Relaxed point defects in Hg2GeSiAs4 (I-4)

Each is one defect in a periodic cell, named by the atoms that it adds and removes. Nearby atoms may have rearranged, and its site needn't be the most stable one. Unless it was free, the lattice is the bulk crystal's, which may come from another functional.

One As vacancy (As23Ge6Hg12Si6, charge +3), relaxed in r2SCAN+rVV10:
47
Lattice="2.9583 -8.8748 -5.5764 2.9583 8.8748 -5.5764 8.8748 -2.9583 5.5764" pbc="T T T"
Hg 5.832 -3.027 -8.421
Si 8.788 0.011 -8.427
As 7.535 -1.469 -7.066
As 4.465 1.226 -7.103
As 4.379 -4.62 -6.976
Ge 5.717 -0.479 -5.916
Ge 5.853 -5.948 -5.579
Hg 2.989 2.775 -5.599
Hg 3.03 8.737 -5.559
Hg 2.944 -2.937 -5.539
Hg 8.89 -3.108 -5.432
As 13.095 -4.442 -4.2
As 10.579 -1.56 -4.214
As 4.623 4.352 -4.233
As 4.53 -7.411 -4.147
As 7.13 -4.458 -4.129
As 4.579 -1.423 -4.056
Hg 2.961 -5.792 -2.799
Si 5.883 -2.968 -2.815
Si 11.816 -3.017 -2.83
Hg 8.821 -5.9 -2.717
Hg 2.867 0.228 -2.705
Hg 9.21 -0.117 -2.55
Si 5.721 3.301 -2.515
As 1.52 -1.679 -1.489
As 7.363 -1.635 -1.509
As 7.483 4.304 -1.48
As 10.492 -10.168 -1.357
As 7.349 -7.707 -1.444
As 4.52 -4.283 -1.36
As 10.376 -4.25 -1.413
As 4.538 1.695 -1.35
As 10.486 1.731 -1.365
Hg 6.315 -5.792 -0.152
Ge 8.921 -8.911 -0.027
Ge 2.977 -2.961 -0.022
Ge 8.853 -2.93 -0.032
Hg 6.008 -0.063 0.031
Ge 8.84 2.907 0.003
As 10.108 -7.344 1.424
As 4.183 -1.379 1.365
As 10.087 -1.386 1.407
As 7.559 -4.32 1.529
As 7.515 1.482 1.459
Si 8.871 -5.855 2.748
Hg 5.882 -2.671 2.805
Si 8.834 0.053 2.788

One As vacancy (As23Ge6Hg12Si6, charge -3), relaxed in r2SCAN+rVV10:
47
Lattice="2.9583 -8.8748 -5.5764 2.9583 8.8748 -5.5764 8.8748 -2.9583 5.5764" pbc="T T T"
Hg 5.949 0.017 -11.092
Hg 6.046 -3.121 -8.379
Si 8.873 -0.038 -8.349
Hg 5.933 3.069 -8.095
As 4.357 -4.616 -6.98
As 7.331 -1.242 -7.035
As 4.365 1.256 -6.962
Hg 8.769 -2.995 -5.75
Hg 2.976 3.031 -5.562
Ge 5.841 -5.98 -5.549
Ge 6.093 0.276 -5.43
Hg 8.281 2.266 -4.803
As 10.587 -1.613 -4.315
As 7.148 -4.39 -4.181
As 4.677 -1.461 -4.234
As 4.839 4.287 -4.191
As 13.158 -4.465 -4.129
As 4.562 -7.403 -4.011
Si 6.284 2.642 -3.014
Si 11.873 -2.95 -2.84
Si 5.871 -2.936 -2.834
Hg 8.728 -5.901 -2.68
Hg 9.154 -0.078 -2.742
Hg 3.117 0.038 -2.723
As 10.413 -10.177 -1.489
As 10.367 -4.176 -1.468
As 1.448 -1.629 -1.486
As 7.307 -1.529 -1.515
As 10.413 1.791 -1.454
As 4.499 1.863 -1.489
As 7.35 4.258 -1.52
As 7.195 -7.537 -1.265
As 4.679 -4.27 -1.23
Ge 8.883 -8.857 -0.076
Ge 2.979 -2.96 -0.069
Ge 8.85 -2.848 -0.072
Hg 11.79 -5.859 0.03
Hg 5.788 0.12 -0.022
Ge 8.819 3.034 -0.029
As 7.536 -4.582 1.093
As 4.255 -1.463 1.428
As 10.177 -1.423 1.43
As 7.542 1.505 1.438
As 10.165 -7.384 1.456
Si 8.865 -5.818 2.655
Hg 6.061 -3.077 2.672
Si 8.872 0.036 2.737

One As vacancy (As23Ge6Hg12Si6, charge +1), loosely relaxed in r2SCAN+rVV10:
47
Lattice="2.9583 -8.8748 -5.5764 2.9583 8.8748 -5.5764 8.8748 -2.9583 5.5764" pbc="T T T"
Si 8.814 -0.043 -8.387
Hg 5.772 2.987 -8.36
Hg 5.854 -2.961 -8.344
As 4.399 -4.675 -7.001
As 7.347 -1.243 -7.01
As 4.48 1.226 -6.948
Ge 5.917 -5.953 -5.6
Hg 3.015 -2.914 -5.598
Hg 8.763 -2.827 -5.555
Ge 5.894 5.896 -5.595
Hg 3.036 -8.88 -5.527
Ge 6.189 0.28 -5.324
As 4.76 -1.486 -4.267
As 7.204 -4.44 -4.172
As 13.115 -4.404 -4.176
As 10.608 -1.577 -4.178
As 4.616 4.356 -4.172
As 4.613 -7.382 -4.103
Hg 3.015 -0.133 -2.878
Hg 8.876 -5.92 -2.788
Si 5.887 -2.97 -2.839
Si 5.865 2.986 -2.755
Si 11.867 -2.985 -2.73
Hg 8.752 5.957 -2.669
Hg 9.098 -0.155 -2.589
As 7.382 -7.694 -1.465
As 7.293 -1.641 -1.45
As 4.452 1.61 -1.494
As 10.416 -10.204 -1.41
As 4.447 -4.285 -1.447
As 10.361 -4.249 -1.412
As 1.439 -1.679 -1.448
As 10.4 1.725 -1.434
As 7.264 4.236 -1.374
Hg 6.213 -5.792 -0.229
Ge 8.916 -8.904 -0.007
Ge 8.841 -2.925 -0.022
Hg 11.83 -0.079 -0.047
Hg 5.869 0.024 0.031
Ge 8.834 2.958 0.009
As 10.146 -7.31 1.366
As 4.208 -1.459 1.412
As 10.166 -1.479 1.434
As 7.577 1.422 1.432
As 7.533 -4.375 1.492
Si 8.86 -5.887 2.736
Si 8.866 -0.039 2.771

One As vacancy (As23Ge6Hg12Si6, charge -1), loosely relaxed in r2SCAN+rVV10:
47
Lattice="2.9583 -8.8748 -5.5764 2.9583 8.8748 -5.5764 8.8748 -2.9583 5.5764" pbc="T T T"
Hg 5.937 -0.032 -11.01
Hg 6.025 -3.111 -8.407
Si 8.801 -0.075 -8.396
Hg 5.711 2.886 -8.252
As 4.374 -4.64 -7.003
As 7.267 -1.211 -7.048
As 4.302 1.216 -6.857
Hg 8.702 -2.871 -5.698
Ge 5.895 -5.962 -5.618
Hg 3.001 -2.893 -5.57
Ge 5.909 5.866 -5.586
Ge 6.167 0.351 -5.386
As 4.751 -1.447 -4.25
As 7.177 -4.426 -4.187
As 10.558 -1.605 -4.249
As 4.607 -7.38 -4.081
As 13.118 -4.461 -4.065
As 4.776 4.263 -4.142
Si 5.885 -2.963 -2.857
Si 6.208 2.66 -2.939
Hg 8.868 -5.931 -2.834
Si 11.826 -2.964 -2.769
Hg 3.069 -0.09 -2.76
Hg 9.135 -0.121 -2.648
Hg 8.74 5.947 -2.599
As 7.364 -7.69 -1.472
As 4.449 -4.281 -1.466
As 7.311 -1.627 -1.479
As 4.494 1.726 -1.513
As 10.422 -10.186 -1.387
As 10.341 -4.247 -1.429
As 1.439 -1.668 -1.407
As 10.361 1.777 -1.421
As 7.215 4.235 -1.384
Hg 6.231 -5.763 -0.213
Ge 8.901 -8.89 -0.001
Ge 8.851 -2.901 -0.026
Hg 5.825 0.038 -0.048
Ge 8.803 3.049 0.003
Hg 11.78 0.078 0.054
As 10.16 -7.321 1.406
As 4.229 -1.462 1.407
As 7.575 1.419 1.384
As 7.564 -4.35 1.506
As 10.169 -1.468 1.473
Si 8.878 -5.878 2.754
Si 8.856 -0.014 2.775

One As vacancy (As23Ge6Hg12Si6, charge -4, atomic moments summing to 0.6 μB), loosely relaxed in r2SCAN+rVV10:
47
Lattice="2.9583 -8.8748 -5.5764 2.9583 8.8748 -5.5764 8.8748 -2.9583 5.5764" pbc="T T T"
Hg 5.95 -0.009 -11.068
Hg 6.062 -3.096 -8.305
Si 8.88 -0.059 -8.341
Hg 5.845 3.011 -8.11
As 4.373 -4.654 -6.964
As 7.389 -1.251 -6.968
As 4.418 1.169 -6.898
Hg 8.952 -2.931 -5.67
Hg 3.003 3.026 -5.658
Ge 11.812 -0.018 -5.605
Ge 5.886 -6.013 -5.549
Hg 2.942 -2.9 -5.537
Ge 6.23 0.302 -5.267
Hg 8.314 2.529 -5.006
As 7.16 -4.367 -4.213
As 4.705 -1.461 -4.225
As 4.8 4.311 -4.181
As 13.153 -4.478 -4.108
As 10.541 -1.479 -4.111
As 4.578 -7.414 -4.005
Hg 8.483 0.276 -3.12
Si 6.313 2.655 -3.107
Si 5.865 -2.953 -2.824
Si 11.872 -2.943 -2.832
Hg 8.72 -5.899 -2.718
Hg 3.12 0.047 -2.738
As 10.41 -10.186 -1.456
As 10.381 -4.209 -1.475
As 1.456 -1.633 -1.474
As 7.346 -1.606 -1.516
As 10.324 1.658 -1.525
As 4.55 1.847 -1.505
As 7.366 4.209 -1.504
As 7.221 -7.554 -1.292
As 4.6 -4.275 -1.302
Ge 8.879 -2.889 -0.051
Hg 5.847 0.07 -0.067
Ge 2.968 -2.958 -0.049
Ge 8.881 2.986 -0.039
As 7.589 -4.592 1.183
As 10.17 -7.381 1.443
As 4.277 -1.466 1.422
As 10.192 -1.416 1.421
As 7.557 1.49 1.439
Si 8.855 -5.884 2.737
Hg 6.048 -3.084 2.713
Si 8.87 0.013 2.749

One Hg vacancy (As24Ge6Hg11Si6, charge -2), relaxed in r2SCAN+rVV10:
47
Lattice="2.9583 -8.8748 -5.5764 2.9583 8.8748 -5.5764 8.8748 -2.9583 5.5764" pbc="T T T"
Hg 5.89 -2.911 -8.341
As 4.655 1.347 -7.308
As 4.408 -4.632 -6.977
As 7.494 -1.32 -6.984
Ge 5.891 -0.012 -5.674
Hg 3.188 2.792 -5.711
Ge 5.898 -5.975 -5.542
Hg 8.945 -3.024 -5.545
Hg 3.083 -8.73 -5.363
Hg 2.886 -3.167 -5.335
As 7.19 -4.395 -4.161
As 13.091 -4.384 -4.179
As 4.616 -1.499 -4.18
As 7.177 1.512 -4.204
As 4.61 4.428 -4.175
As 10.555 -1.524 -4.141
As 4.549 -7.19 -3.86
Si 5.891 -8.856 -2.836
Si 5.869 -2.972 -2.802
Si 11.856 -2.954 -2.755
Hg 2.906 0.002 -2.783
Hg 8.892 0.071 -2.802
Si 5.89 2.949 -2.837
Hg 8.845 -5.849 -2.682
As 4.22 -4.331 -1.755
As 7.373 -1.687 -1.47
As 7.383 4.218 -1.483
As 10.432 -10.15 -1.392
As 7.325 -7.596 -1.388
As 1.359 -1.623 -1.385
As 4.481 1.651 -1.425
As 10.443 1.654 -1.384
As 10.475 -4.276 -1.329
Hg 5.725 -5.785 -0.184
Ge 2.963 -2.985 -0.116
Ge 8.905 -8.833 0.045
Ge 8.879 -2.971 -0.025
Hg 5.971 -0.025 0.025
Ge 8.872 2.933 -0.024
As 7.537 -4.496 1.345
As 4.212 -1.457 1.382
As 10.174 -1.403 1.353
As 7.571 1.483 1.469
As 10.214 -7.578 1.742
Si 8.854 -5.916 2.745
Hg 5.964 -2.901 2.772
Si 8.892 0.01 2.771

One Si vacancy (As24Ge6Hg12Si5, charge -4), loosely relaxed in r2SCAN+rVV10:
47
Lattice="2.9583 -8.8748 -5.5764 2.9583 8.8748 -5.5764 8.8748 -2.9583 5.5764" pbc="T T T"
Hg 5.928 -0.035 -11.087
Hg 6.041 -3.085 -8.595
Si 8.859 -0.031 -8.368
Hg 5.882 3.002 -8.187
As 4.422 -4.657 -7.034
As 7.463 -1.38 -7.031
As 4.405 1.228 -6.888
Hg 9.102 -3.125 -5.743
Ge 5.927 -6.037 -5.628
Hg 3.022 -2.984 -5.562
Ge 11.818 -0.007 -5.594
Ge 5.824 5.935 -5.579
Ge 6.067 -0.033 -5.54
Hg 8.765 2.74 -5.352
Hg 3.108 3.114 -5.377
As 7.157 -4.378 -4.246
As 4.583 -7.405 -4.072
As 13.096 -4.447 -4.116
As 4.638 -1.488 -4.137
As 10.536 -1.535 -4.147
As 4.966 4.31 -3.999
As 6.895 1.614 -3.937
Hg 8.858 -5.868 -2.887
Hg 8.791 0.133 -2.944
Si 5.899 -2.985 -2.809
Si 11.863 -2.953 -2.77
Hg 3.086 0.161 -2.613
Hg 8.743 5.861 -2.577
As 7.22 3.937 -1.694
As 4.625 1.975 -1.606
As 7.337 -1.654 -1.459
As 1.447 -1.617 -1.506
As 10.393 -10.161 -1.432
As 7.346 -7.566 -1.433
As 10.39 -4.248 -1.424
As 10.43 1.647 -1.405
As 4.514 -4.219 -1.33
Hg 5.736 0.116 -0.146
Ge 8.837 3.024 -0.103
Ge 8.832 -2.951 -0.026
As 7.576 1.442 1.346
As 10.15 -7.365 1.436
As 7.533 -4.456 1.431
As 4.246 -1.431 1.402
As 10.146 -1.436 1.415
Si 8.851 0.021 2.741
Si 8.839 -5.9 2.765

One Si vacancy (As24Ge6Hg12Si5, charge -3, atomic moments summing to 0.6 μB), loosely relaxed in r2SCAN+rVV10:
47
Lattice="2.9583 -8.8748 -5.5764 2.9583 8.8748 -5.5764 8.8748 -2.9583 5.5764" pbc="T T T"
Hg 5.952 -0.02 -11.096
Hg 6.007 -3.086 -8.458
Si 8.86 -0.032 -8.378
Hg 5.871 3.01 -8.194
As 4.403 -4.673 -7.006
As 7.473 -1.354 -7.003
As 4.374 1.254 -6.912
Hg 9.109 -3.125 -5.756
Ge 5.928 -6.039 -5.61
Hg 3.007 -2.945 -5.567
Ge 5.867 5.889 -5.583
Ge 6.018 0.006 -5.546
Hg 8.795 2.731 -5.363
Hg 3.038 3.085 -5.393
As 7.168 -4.373 -4.26
As 10.534 -1.528 -4.165
As 4.583 -7.4 -4.063
As 13.131 -4.436 -4.119
As 4.631 -1.475 -4.138
As 4.916 4.26 -4.033
As 6.896 1.678 -3.943
Hg 8.852 -5.887 -2.913
Hg 8.82 0.117 -2.885
Si 5.905 -2.981 -2.831
Si 11.855 -2.957 -2.783
Hg 3.09 0.143 -2.581
Hg 8.754 5.858 -2.578
As 7.256 3.93 -1.674
As 4.614 1.981 -1.6
As 10.377 -4.254 -1.455
As 1.457 -1.64 -1.479
As 7.319 -1.635 -1.47
As 10.398 -10.169 -1.431
As 7.354 -7.571 -1.443
As 4.545 -4.244 -1.351
As 10.42 1.682 -1.42
Hg 5.71 0.103 -0.15
Ge 8.85 3.03 -0.067
Ge 8.871 -8.877 -0.023
Ge 8.844 -2.943 -0.044
As 7.576 1.426 1.329
As 10.163 -7.357 1.424
As 7.539 -4.439 1.416
As 4.246 -1.453 1.41
As 10.15 -1.464 1.431
Si 8.859 -5.885 2.749
Si 8.847 0.011 2.741

One Ge vacancy (As24Ge5Hg12Si6, charge -4), loosely relaxed in r2SCAN+rVV10:
47
Lattice="2.9583 -8.8748 -5.5764 2.9583 8.8748 -5.5764 8.8748 -2.9583 5.5764" pbc="T T T"
Hg 5.962 -0.041 -10.995
Si 8.893 -0.095 -8.389
Hg 6.113 -2.792 -8.168
Hg 5.707 2.858 -8.12
As 4.416 -4.609 -7.018
As 7.323 -0.91 -6.854
As 4.523 0.947 -6.818
Hg 8.708 -2.826 -5.773
Hg 3.1 2.826 -5.715
Ge 5.907 -5.955 -5.61
Ge 5.926 5.867 -5.606
Hg 3.095 -2.907 -5.331
Hg 8.781 2.774 -5.333
As 4.952 -1.386 -4.352
As 6.833 1.355 -4.354
As 7.164 -4.391 -4.19
As 10.461 -1.482 -4.205
As 4.66 -7.389 -4.067
As 13.063 -4.395 -4.05
As 4.592 4.429 -4.126
Hg 3.118 -0.159 -2.962
Hg 8.753 0.231 -2.992
Si 5.97 2.945 -2.855
Si 5.793 -2.974 -2.845
Si 11.802 -2.816 -2.774
Si 11.827 2.956 -2.778
Hg 8.873 5.933 -2.768
Hg 8.851 -5.82 -2.739
As 7.398 -1.727 -1.554
As 7.352 -7.584 -1.456
As 4.475 1.677 -1.487
As 10.441 -10.17 -1.393
As 4.496 -4.337 -1.391
As 10.449 -4.235 -1.39
As 1.467 -1.653 -1.434
As 10.384 1.66 -1.412
As 7.324 4.265 -1.398
Hg 6.015 -0.004 -0.127
Ge 8.856 -8.873 -0.029
Ge 8.859 -2.967 -0.039
Ge 8.879 2.991 0.01
As 4.298 -1.445 1.333
As 10.153 -7.373 1.445
As 7.576 -4.499 1.414
As 10.165 -1.469 1.419
As 7.578 1.46 1.44
Si 8.901 -0.007 2.768

One Ge vacancy (As24Ge5Hg12Si6, charge -3, atomic moments summing to 0.6 μB), loosely relaxed in r2SCAN+rVV10:
47
Lattice="2.9583 -8.8748 -5.5764 2.9583 8.8748 -5.5764 8.8748 -2.9583 5.5764" pbc="T T T"
Hg 5.965 -0.031 -11.011
Si 8.878 -0.078 -8.396
Hg 6.079 -2.833 -8.18
Hg 5.711 2.881 -8.132
As 4.405 -4.609 -7.003
As 7.298 -0.95 -6.881
As 4.535 0.976 -6.818
Hg 8.726 -2.845 -5.7
Ge 5.908 -5.959 -5.61
Hg 3.066 2.856 -5.647
Hg 8.775 2.752 -5.354
Hg 3.074 -2.898 -5.336
As 4.954 -1.371 -4.374
As 6.813 1.36 -4.342
As 7.161 -4.39 -4.184
As 10.49 -1.46 -4.189
As 4.641 -7.376 -4.067
As 13.082 -4.411 -4.076
As 4.612 4.428 -4.126
Hg 3.124 -0.178 -2.96
Hg 8.752 0.245 -2.995
Hg 8.86 -5.84 -2.75
Si 5.805 -2.964 -2.835
Si 11.824 -2.865 -2.773
Si 5.96 2.947 -2.83
Si 11.826 2.965 -2.767
As 7.411 -1.718 -1.559
As 7.351 -7.58 -1.46
As 4.469 1.668 -1.483
As 10.45 -10.171 -1.408
As 4.498 -4.326 -1.387
As 10.437 -4.244 -1.397
As 1.471 -1.649 -1.428
As 10.382 1.657 -1.415
As 7.338 4.288 -1.413
Hg 6.015 -0.01 -0.133
Ge 8.876 -8.87 -0.036
Ge 2.972 -2.998 -0.025
Ge 8.855 -2.974 -0.035
Ge 8.869 2.987 0.005
As 4.293 -1.437 1.339
As 10.153 -7.361 1.448
As 7.567 -4.51 1.406
As 10.167 -1.493 1.428
As 7.578 1.453 1.429
Hg 5.929 -2.927 2.783
Si 8.909 -0.003 2.763

One interstitial As atom (As25Ge6Hg12Si6, charge +1), relaxed in r2SCAN+rVV10:
49
Lattice="2.9583 -8.8748 -5.5764 2.9583 8.8748 -5.5764 8.8748 -2.9583 5.5764" pbc="T T T"
Hg 6.863 -2.749 -7.942
As 4.392 1.344 -6.99
As 3.884 -4.734 -6.855
As 7.923 -0.947 -6.654
Ge 5.807 -5.886 -5.734
Ge 5.921 0.028 -5.647
Hg 9.094 -3.255 -5.426
Hg 2.978 2.988 -5.414
Hg 2.991 8.568 -5.372
As 7.115 -4.429 -4.257
As 4.562 -7.407 -4.234
As 4.628 -1.421 -4.161
As 7.229 1.471 -4.196
As 4.839 4.407 -4.24
As 12.863 -4.48 -4.07
As 10.521 -1.503 -4.14
As 1.806 5.145 -3.293
Si 5.975 -8.756 -2.916
Si 5.907 -2.946 -2.907
Si 5.943 2.89 -2.898
Hg 2.927 -5.874 -2.826
Hg 8.898 -5.817 -2.846
Hg 2.81 0.006 -2.776
Hg 8.887 0.036 -2.771
Si 11.736 2.935 -2.844
Si 11.765 -2.877 -2.703
As 4.383 1.711 -1.562
As 7.368 4.154 -1.558
As 7.459 -7.534 -1.536
As 4.569 -4.294 -1.536
As 1.418 -1.763 -1.468
As 7.313 -1.656 -1.507
As 10.299 -4.175 -1.418
As 10.414 1.633 -1.399
As 10.314 -10.417 -1.328
Ge 3.072 -3.005 -0.17
Hg 5.854 0.044 -0.169
Ge 8.844 -8.934 -0.091
Ge 8.761 2.852 -0.077
Hg 5.983 -5.981 -0.017
Ge 8.751 -2.94 -0.031
Hg 11.649 -5.684 0.222
As 4.206 -1.381 1.27
As 10.059 -7.391 1.398
As 7.495 -4.435 1.437
As 10.047 -1.449 1.398
As 7.439 1.387 1.395
Hg 5.742 -2.86 2.712
Si 8.604 -0.187 2.783

One interstitial As atom (As25Ge6Hg12Si6, charge +3), loosely relaxed in r2SCAN+rVV10:
49
Lattice="2.9583 -8.8748 -5.5764 2.9583 8.8748 -5.5764 8.8748 -2.9583 5.5764" pbc="T T T"
Hg 5.8 -1.638 -8.434
As 4.432 -4.844 -7.124
As 4.492 1.209 -7.132
As 7.637 -1.225 -6.807
Hg 3.173 -2.968 -5.71
Ge 5.978 -6.04 -5.587
Hg 2.98 2.61 -5.613
Ge 5.938 0.003 -5.511
Hg 9.068 -3.161 -5.402
As 12.763 -4.12 -4.46
As 7.128 -4.406 -4.199
As 7.133 1.625 -4.175
As 4.702 4.195 -4.195
As 4.558 -7.304 -4.052
As 4.602 -1.507 -4.136
As 10.434 -1.364 -4.105
As 2.381 4.729 -3.759
Hg 8.84 -5.84 -2.851
Si 5.895 -8.776 -2.77
Hg 2.818 -5.656 -2.782
Si 5.852 -2.995 -2.798
Si 11.652 -2.876 -2.783
Hg 2.912 -0.022 -2.759
Hg 8.721 0.147 -2.752
Hg 8.703 5.973 -2.788
Si 5.859 2.829 -2.639
As 7.448 -7.573 -1.481
As 7.408 -1.774 -1.506
As 1.396 -1.74 -1.463
As 10.349 -10.286 -1.399
As 10.406 -4.325 -1.436
As 10.49 1.56 -1.445
As 7.386 4.131 -1.431
As 4.491 -4.296 -1.345
As 4.503 1.463 -1.324
Ge 8.874 2.77 -0.054
Ge 8.875 -8.91 -0.041
Hg 6.05 -5.996 -0.001
Ge 8.825 -3.112 -0.047
Ge 2.928 -2.946 -0.042
Hg 0.201 0.048 -0.024
Hg 6.047 -0.251 0.06
As 10.154 -7.274 1.239
As 10.058 -1.596 1.404
As 4.119 -1.416 1.426
As 7.523 1.39 1.446
As 7.488 -4.446 1.486
Si 8.832 -5.947 2.692
Si 8.751 -0.146 2.738

One interstitial As atom (As25Ge6Hg12Si6, charge -1), loosely relaxed in r2SCAN+rVV10:
49
Lattice="2.9583 -8.8748 -5.5764 2.9583 8.8748 -5.5764 8.8748 -2.9583 5.5764" pbc="T T T"
Hg 5.934 0.041 -11.011
Hg 6.104 -3.038 -8.421
Si 8.856 -0.041 -8.28
Hg 5.794 3.116 -8.091
As 4.61 -4.701 -6.907
As 7.44 -1.319 -6.931
As 4.319 1.331 -6.898
Ge 5.937 0.024 -5.614
Ge 11.815 0.002 -5.543
Hg 8.736 -3.089 -5.439
Ge 5.873 -5.909 -5.086
As 4.669 4.421 -4.469
As 4.772 -1.701 -4.363
As 7.39 1.523 -4.352
As 13.138 -4.449 -4.089
As 10.526 -1.549 -4.148
As 4.485 -7.42 -3.828
As 7.231 -4.402 -3.739
Si 6.056 3.016 -3.183
Hg 3.409 -0.2 -2.853
Hg 9.266 -5.965 -2.81
Si 11.877 -2.938 -2.79
Hg 8.948 0.068 -2.767
Si 5.987 -2.775 -2.689
Hg 9.102 5.792 -2.527
As 4.017 2.237 -2.407
As 7.49 -7.599 -1.531
As 1.474 -1.427 -1.53
As 10.437 1.816 -1.464
As 7.29 4.239 -1.454
As 4.504 -4.063 -1.391
As 10.418 -4.132 -1.357
As 10.464 -10.089 -1.34
As 7.289 -1.396 -1.312
As 5.068 2.21 -0.256
Hg 11.766 -6.083 -0.194
Hg 6.054 -5.882 -0.231
Ge 2.889 -2.785 -0.115
Ge 8.813 -2.817 -0.027
Ge 8.857 2.979 -0.015
Hg 11.545 0.003 0.061
Hg 5.483 -0.232 0.229
As 7.586 -4.427 1.333
As 7.732 1.278 1.362
As 10.154 -7.333 1.456
As 10.17 -1.58 1.562
As 4.087 -1.719 1.717
Si 8.929 -5.783 2.728
Si 9.022 0.014 2.857

One interstitial As atom (As25Ge6Hg12Si6, charge -3), loosely relaxed in r2SCAN+rVV10:
49
Lattice="2.9583 -8.8748 -5.5764 2.9583 8.8748 -5.5764 8.8748 -2.9583 5.5764" pbc="T T T"
Hg 5.907 -0.204 -10.834
Si 8.731 -0.074 -8.289
Hg 5.973 -3.228 -8.229
As 4.456 1.332 -7.116
As 7.362 -1.381 -6.927
As 4.534 -4.889 -6.802
Hg 3.204 -3.04 -5.573
Ge 5.894 0.048 -5.624
Hg 3 2.867 -5.572
Ge 5.87 5.868 -5.6
Hg 8.765 -3.023 -5.385
As 7.556 1.636 -4.719
As 6.664 -4.151 -4.209
As 10.588 -1.577 -4.159
As 4.73 4.269 -4.162
As 4.383 -1.214 -4.127
As 13.075 -4.629 -4.017
As 4.484 -7.442 -3.926
As 10.502 -7.211 -3.823
Si 6.366 2.897 -3.122
Hg 8.876 0.127 -2.997
Hg 8.624 -4.952 -2.777
Si 11.868 -3.016 -2.778
Si 5.848 -2.488 -2.773
Si 11.782 2.964 -2.829
Hg 2.945 -5.585 -2.691
Hg 2.687 0.315 -2.52
Hg 9.142 5.835 -2.527
As 5.388 1.119 -2.051
As 7.637 -7.756 -1.798
As 4.628 -4.039 -1.412
As 1.385 -1.728 -1.414
As 10.407 1.621 -1.436
As 7.419 4.262 -1.426
As 10.598 -10.173 -1.3
As 7.168 -1.091 -1.345
As 10.489 -4.139 -1.218
Hg 6.463 -5.84 -0.511
Ge 2.705 1.898 -0.436
Ge 8.909 -8.949 -0.056
Ge 8.753 -2.727 -0.143
As 4.962 2.474 -0.106
Ge 8.828 2.834 -0.002
Hg 5.74 -0.007 0.862
As 10.104 -7.303 1.335
As 7.643 -4.399 1.351
As 10.056 -1.334 1.39
As 4.045 -1.704 1.694
Si 8.919 0.112 2.829

One interstitial As atom (As25Ge6Hg12Si6, charge +2, atomic moments summing to 0.6 μB), relaxed in r2SCAN+rVV10:
49
Lattice="2.9583 -8.8748 -5.5764 2.9583 8.8748 -5.5764 8.8748 -2.9583 5.5764" pbc="T T T"
Hg 5.815 -1.678 -8.49
As 4.521 1.194 -7.213
As 4.446 -4.831 -7.097
As 7.62 -1.217 -6.825
Hg 3.192 -2.971 -5.693
Ge 5.986 -6.032 -5.57
Ge 11.83 -0.047 -5.606
Ge 5.927 0.012 -5.536
Ge 5.856 5.877 -5.542
Hg 9.014 -3.145 -5.43
As 12.768 -4.064 -4.503
As 4.68 4.019 -4.314
As 7.122 -4.397 -4.166
As 7.137 1.6 -4.165
As 4.6 -1.48 -4.12
As 10.412 -1.381 -4.115
As 4.569 -7.307 -4.048
As 2.421 4.722 -3.711
Si 11.782 2.93 -2.86
Si 5.906 -8.781 -2.764
Hg 8.857 -5.817 -2.821
Hg 2.853 -5.619 -2.792
Si 5.85 -2.969 -2.774
Si 11.661 -2.888 -2.813
Hg 8.758 0.163 -2.773
Hg 8.682 5.963 -2.757
Hg 2.901 0.009 -2.741
Si 5.862 2.851 -2.661
As 7.457 -7.574 -1.477
As 1.426 -1.765 -1.451
As 7.421 -1.758 -1.492
As 10.355 -10.272 -1.408
As 10.423 -4.303 -1.408
As 10.482 1.585 -1.409
As 7.371 4.127 -1.408
As 4.497 -4.272 -1.317
As 4.516 1.486 -1.322
Hg 11.735 -0.483 -0.2
Hg 0.242 0.066 -0.072
Hg 6.037 -6.01 0.002
Ge 8.807 -3.115 -0.021
Ge 8.889 2.804 -0.015
Hg 6.05 -0.224 0.063
As 10.138 -7.267 1.249
As 10.039 -1.593 1.42
As 4.125 -1.414 1.431
As 7.471 -4.458 1.501
As 7.53 1.413 1.459
Si 8.761 -0.116 2.752

One interstitial As atom (As25Ge6Hg12Si6, charge -2, atomic moments summing to 0.5 μB), loosely relaxed in r2SCAN+rVV10:
49
Lattice="2.9583 -8.8748 -5.5764 2.9583 8.8748 -5.5764 8.8748 -2.9583 5.5764" pbc="T T T"
Hg 5.909 -0.233 -10.802
Si 8.767 -0.033 -8.316
Hg 5.979 -3.224 -8.224
As 4.423 1.317 -7.08
As 7.398 -1.367 -6.96
As 4.538 -4.906 -6.823
Ge 5.615 -7.002 -5.973
Ge 5.921 0.045 -5.636
Hg 2.991 2.947 -5.618
Ge 5.891 5.904 -5.604
Hg 3.269 -3.056 -5.459
Hg 8.764 -2.979 -5.369
As 7.543 1.645 -4.684
As 6.642 -4.175 -4.29
As 4.733 4.316 -4.189
As 10.567 -1.533 -4.135
As 4.438 -1.187 -4.069
As 13.05 -4.627 -3.994
As 4.437 -7.428 -3.889
As 10.444 -7.222 -3.85
Si 6.361 2.964 -3.125
Hg 8.807 0.143 -2.947
Hg 8.538 -4.918 -2.759
Si 11.843 -2.993 -2.785
Si 5.851 -2.591 -2.773
Hg 2.883 -5.597 -2.64
Hg 9.004 5.971 -2.558
Hg 2.668 0.321 -2.524
As 5.301 1.231 -2.064
As 7.671 -7.736 -1.809
As 10.373 1.655 -1.452
As 4.609 -4.084 -1.393
As 1.379 -1.714 -1.414
As 7.394 4.296 -1.414
As 10.591 -10.2 -1.277
As 10.496 -4.226 -1.261
As 7.39 -1.44 -1.348
Hg 6.462 -5.879 -0.485
Ge 8.911 -8.944 -0.053
As 4.94 2.47 -0.054
Ge 8.886 -2.865 -0.01
Ge 8.806 2.86 0.005
Hg 6.041 -0.175 0.542
As 10.099 -7.294 1.346
As 7.559 -4.385 1.402
As 10.081 -1.29 1.387
As 4.118 -1.55 1.554
Si 8.816 -5.892 2.742
Si 8.868 0.098 2.836
